Relaxed structures: F-43m InSb(110) on I-42m Ag2BaGeS4(001)

3 cells of InSb(110) on 2 of Ag2BaGeS4(001), with [001] along [010]; the film is strained by +4.4% and −1.6% in the plane and −1.5% along its normal. The learned potential PET-MAD placed the film on the substrate, for up to three pairs of terminations. DFT then relaxed up to 6 Å on each side of the interface, with the rest of the substrate held and the rest of the film rigid, and the same atoms of each slab alone.

The interface (24 Ag, 12 Ba, 12 Ge, 30 In, 48 S and 30 Sb atoms), relaxed in r2SCAN+rVV10:
156
Lattice="6.8125 0 0 0 13.6251 0 0 0 60.48" pbc="T T F"
S 1.258 1.415 7.541
S 5.536 5.429 7.528
S 1.258 8.227 7.541
S 5.536 12.242 7.528
Ag 6.803 3.42 7.624
Ag 6.803 10.233 7.624
Ge 6.805 0.008 8.706
Ge 6.805 6.82 8.706
Ba 3.406 3.408 8.967
Ba 3.406 10.221 8.967
S 5.498 1.253 10.039
S 1.311 5.57 10.022
S 5.498 8.065 10.039
S 1.311 12.382 10.022
Ag 0 3.415 10.728
Ag 0 10.227 10.728
Ag 3.403 0 10.837
Ag 3.403 6.813 10.837
S 2.094 2.119 11.611
S 4.715 4.698 11.612
S 2.094 8.931 11.611
S 4.715 11.51 11.612
Ba 0 0 12.841
Ge 3.406 3.406 12.841
Ba 0 6.813 12.841
Ge 3.406 10.219 12.841
S 4.7 2.113 14.092
S 2.113 4.7 14.092
S 4.7 8.925 14.092
S 2.113 11.512 14.092
Ag 3.406 0 14.841
Ag 0 3.406 14.841
Ag 3.406 6.813 14.841
Ag 0 10.219 14.841
S 1.293 1.293 15.591
S 5.519 5.519 15.591
S 1.293 8.106 15.591
S 5.519 12.332 15.591
Ge 0 0 16.841
Ba 3.406 3.406 16.841
Ge 0 6.813 16.841
Ba 3.406 10.219 16.841
S 5.519 1.293 18.092
S 1.293 5.519 18.092
S 5.519 8.106 18.092
S 1.293 12.332 18.092
Ag 3.406 0 18.842
Ag 0 3.406 18.842
Ag 3.406 6.813 18.842
Ag 0 10.219 18.842
S 2.113 2.113 19.591
S 4.7 4.7 19.591
S 2.113 8.925 19.591
S 4.7 11.512 19.591
Ba 0 0 20.842
Ge 3.406 3.406 20.842
Ba 0 6.813 20.842
Ge 3.406 10.219 20.842
S 4.7 2.113 22.093
S 2.113 4.7 22.093
S 4.7 8.925 22.093
S 2.113 11.512 22.093
Ag 3.406 0 22.842
Ag 0 3.406 22.842
Ag 3.406 6.813 22.842
Ag 0 10.219 22.842
S 1.293 1.293 23.592
S 5.519 5.519 23.592
S 1.293 8.106 23.592
S 5.519 12.332 23.592
Ge 0 0 24.843
Ba 3.406 3.406 24.843
Ge 0 6.813 24.843
Ba 3.406 10.219 24.843
S 5.493 1.296 26.067
S 1.31 5.503 26.063
S 5.513 8.076 26.112
S 1.304 12.35 26.1
Ag 6.778 3.414 26.714
Ag 0 10.217 26.798
Ag 3.362 0.087 27.013
Ag 3.464 6.713 27.042
S 2.136 8.874 27.526
S 4.678 11.523 27.554
S 2.032 2.228 27.664
S 4.741 4.598 27.731
Ba 6.802 0.004 28.778
Ba 0.077 6.758 28.773
Ge 3.34 10.246 28.813
Ge 3.351 3.411 29.021
S 4.728 8.976 30.032
S 4.462 1.787 30.115
S 1.98 11.385 30.098
Ag 3.238 13.391 30.158
S 2.329 4.892 30.318
Ag 3.525 6.93 30.274
Sb 0.102 3.154 32.102
Sb 6.498 12.479 32.142
Sb 0.266 7.747 32.191
In 5.301 9.945 32.487
In 5.483 5.48 32.73
In 5.101 1.194 32.866
In 1.422 12.292 34.402
In 1.519 3.33 34.52
Sb 3.333 5.505 34.545
Sb 3.278 10.09 34.492
In 1.666 7.784 34.62
Sb 3.057 0.98 34.699
In 4.977 0.983 36.822
Sb 6.68 3.254 36.822
In 4.977 5.524 36.822
Sb 6.68 7.795 36.822
In 4.977 10.066 36.822
Sb 6.68 12.337 36.822
Sb 3.274 0.983 39.095
In 1.571 3.254 39.095
Sb 3.274 5.524 39.095
In 1.571 7.795 39.095
Sb 3.274 10.066 39.095
In 1.571 12.337 39.095
In 4.977 0.983 41.369
Sb 6.68 3.254 41.369
In 4.977 5.524 41.369
Sb 6.68 7.795 41.369
In 4.977 10.066 41.369
Sb 6.68 12.337 41.369
Sb 3.274 0.983 43.642
In 1.571 3.254 43.642
Sb 3.274 5.524 43.642
In 1.571 7.795 43.642
Sb 3.274 10.066 43.642
In 1.571 12.337 43.642
In 4.977 0.983 45.916
Sb 6.68 3.254 45.916
In 4.977 5.524 45.916
Sb 6.68 7.795 45.916
In 4.977 10.066 45.916
Sb 6.68 12.337 45.916
Sb 3.274 0.983 48.189
In 1.571 3.254 48.189
Sb 3.274 5.524 48.189
In 1.571 7.795 48.189
Sb 3.274 10.066 48.189
In 1.571 12.337 48.189
Sb 6.63 3.258 50.438
Sb 6.63 7.8 50.438
Sb 6.63 12.342 50.438
In 4.93 0.987 50.517
In 4.93 5.529 50.517
In 4.93 10.071 50.517
In 2.042 3.257 52.137
In 2.042 7.799 52.137
In 2.042 12.341 52.137
Sb 3.446 0.987 52.958
Sb 3.446 5.528 52.958
Sb 3.446 10.07 52.958

The strained slab of F-43m InSb(110) alone (30 In and 30 Sb atoms), relaxed in r2SCAN+rVV10:
60
Lattice="6.8125 0 0 0 13.6251 0 0 0 34.56" pbc="T T F"
Sb 0.066 3.24 6.811
Sb 0.068 7.781 6.809
Sb 0.065 12.323 6.811
In 5.47 0.969 7.648
In 5.47 5.512 7.648
In 5.47 10.051 7.648
In 1.532 3.239 9.252
In 1.532 7.78 9.252
In 1.532 12.322 9.252
Sb 3.242 0.968 9.351
Sb 3.242 5.51 9.351
Sb 3.242 10.051 9.351
In 5 0.964 11.597
Sb 6.703 3.235 11.597
In 5 5.506 11.597
Sb 6.703 7.777 11.597
In 5 10.048 11.597
Sb 6.703 12.319 11.597
Sb 3.296 0.964 13.87
In 1.593 3.235 13.87
Sb 3.296 5.506 13.87
In 1.593 7.777 13.87
Sb 3.296 10.048 13.87
In 1.593 12.319 13.87
In 5 0.964 16.144
Sb 6.703 3.235 16.144
In 5 5.506 16.144
Sb 6.703 7.777 16.144
In 5 10.048 16.144
Sb 6.703 12.319 16.144
Sb 3.296 0.964 18.417
In 1.593 3.235 18.417
Sb 3.296 5.506 18.417
In 1.593 7.777 18.417
Sb 3.296 10.048 18.417
In 1.593 12.319 18.417
In 5 0.964 20.691
Sb 6.703 3.235 20.691
In 5 5.506 20.691
Sb 6.703 7.777 20.691
In 5 10.048 20.691
Sb 6.703 12.319 20.691
Sb 3.296 0.964 22.964
In 1.593 3.235 22.964
Sb 3.296 5.506 22.964
In 1.593 7.777 22.964
Sb 3.296 10.048 22.964
In 1.593 12.319 22.964
Sb 6.652 3.24 25.213
Sb 6.652 7.781 25.213
Sb 6.652 12.323 25.213
In 4.952 0.969 25.292
In 4.952 5.511 25.292
In 4.952 10.052 25.292
In 2.065 3.239 26.912
In 2.065 7.781 26.912
In 2.065 12.322 26.912
Sb 3.469 0.968 27.733
Sb 3.469 5.51 27.733
Sb 3.469 10.051 27.733
